Relaxed structures: Fm-3m Pt(111) on P3221 SiO2(10-10)

4 cells of Pt(111) on 1 of SiO2(10-10), with [1-21] along [1-210]; the film is strained by +1.1% and −3.3% in the plane and +1.6% along its normal. The learned potential PET-MAD placed the film on the substrate, for up to three pairs of terminations. DFT then relaxed up to 6 Å on each side of the interface, with the rest of the substrate held and the rest of the film rigid, and the same atoms of each slab alone.

The interface (O30Pt24Si15), relaxed in r2SCAN+rVV10:
69
Lattice="4.874 0 0 0 5.3827 0 0 0 48" pbc="T T F"
O 4.473 4.505 6.846
Si 4.843 3.753 8.098
O 4.135 2.419 8.639
O 1.075 4.196 9.193
O 2.128 1.178 9.784
Si 3.595 1.794 10.029
Si 1.16 5.38 10.305
O 4.555 0.599 10.536
O 3.562 2.972 11.132
O 1.696 4.76 11.688
Si 2.619 3.579 12.292
O 1.676 2.396 12.856
O 3.544 4.193 13.457
O 4.529 1.19 14.025
Si 1.132 1.794 14.251
Si 3.569 0 14.551
O 2.092 0.604 14.777
O 1.107 2.984 15.345
O 4.112 4.779 15.943
Si 0.173 3.588 16.511
O 4.112 2.398 17.08
O 1.107 4.193 17.678
O 2.092 1.19 18.246
Si 3.569 1.794 18.472
Si 1.132 0 18.772
O 4.529 0.604 18.998
O 3.544 2.984 19.566
O 1.675 4.779 20.164
Si 2.61 3.588 20.732
O 1.675 2.398 21.301
O 3.544 4.193 21.899
O 4.529 1.19 22.467
Si 1.132 1.794 22.693
Si 3.568 0.002 22.993
O 2.089 0.601 23.216
O 1.109 2.986 23.789
O 4.104 4.774 24.388
Si 0.111 3.534 24.934
O 3.997 2.295 25.316
O 0.999 4.068 26.182
O 1.987 1.081 26.643
Si 3.446 1.785 26.749
O 4.398 0.577 27.325
Si 1.034 5.284 27.259
O 3.536 3.103 27.664
Pt 1.369 4.646 29.464
Pt 3.789 3.223 29.63
Pt 3.809 0.52 29.685
Pt 1.367 1.938 29.738
Pt 0.575 3.309 31.91
Pt 3.009 4.63 31.928
Pt 0.601 0.603 31.996
Pt 3.048 1.929 32
Pt 2.218 3.302 34.214
Pt 4.663 4.632 34.232
Pt 2.224 0.602 34.269
Pt 4.654 1.951 34.281
Pt 3.843 0.602 36.53
Pt 1.406 1.948 36.53
Pt 3.843 3.294 36.53
Pt 1.406 4.639 36.53
Pt 0.589 0.6 38.814
Pt 3.026 1.946 38.814
Pt 0.589 3.292 38.814
Pt 3.026 4.637 38.814
Pt 2.216 0.602 41.139
Pt 4.653 1.948 41.139
Pt 2.216 3.293 41.139
Pt 4.653 4.639 41.139

The strained slab of Fm-3m Pt(111) alone (Pt24), relaxed in r2SCAN+rVV10:
24
Lattice="4.874 0 0 0 5.3827 0 0 0 25.6" pbc="T T F"
Pt 3.959 0.589 7.089
Pt 1.522 1.934 7.09
Pt 3.959 3.28 7.089
Pt 1.522 4.626 7.089
Pt 0.664 0.585 9.388
Pt 3.101 1.931 9.388
Pt 0.663 3.276 9.387
Pt 3.1 4.623 9.387
Pt 2.258 0.583 11.663
Pt 4.695 1.928 11.663
Pt 2.258 3.274 11.663
Pt 4.695 4.62 11.663
Pt 3.867 0.581 13.94
Pt 1.43 1.926 13.94
Pt 3.867 3.272 13.94
Pt 1.43 4.618 13.94
Pt 0.613 0.579 16.224
Pt 3.05 1.925 16.224
Pt 0.613 3.27 16.224
Pt 3.05 4.616 16.224
Pt 2.24 0.581 18.549
Pt 4.677 1.926 18.549
Pt 2.24 3.272 18.549
Pt 4.677 4.618 18.549
